Relaxed surfaces of ZrIn (P4/mmm)

Miller indices refer to the conventional cell with roughly a = 3.1 Å, c = 4.5 Å. A slab's termination, or an adsorbate's site, needn't be the most stable one. Unless it was free, the lattice is the bulk crystal's, which may come from another functional.

A (101) slab (3 In and 3 Zr atoms), relaxed in RPBE:
6
Lattice="3.1857 0 0 0 5.5035 0 0 0 20.1954" pbc="T T F"
In 1.593 2.696 7.333
Zr 0 5.458 7.618
In 1.593 0.908 10.098
Zr 0 3.659 10.098
Zr 0 1.861 12.577
In 1.593 4.623 12.862

A (101) slab with H added as an adsorbate (1 H, 6 In and 6 Zr atoms), relaxed in RPBE with the first 8 atoms held:
13
Lattice="3.1857 5.5035 0 -3.1857 5.5035 0 0 0 20.1954" pbc="T T F"
In -1.593 8.2 6.083
In 1.593 8.2 6.083
Zr 0 5.458 6.368
Zr 0 10.961 6.368
Zr 0 3.659 8.848
In -1.593 6.411 8.848
In 1.593 6.411 8.848
Zr 0 9.163 8.848
Zr -0.054 1.897 11.375
Zr 0.054 7.4 11.374
In 1.593 4.597 11.549
In -1.593 4.725 11.54
H 1.592 7.505 12.631
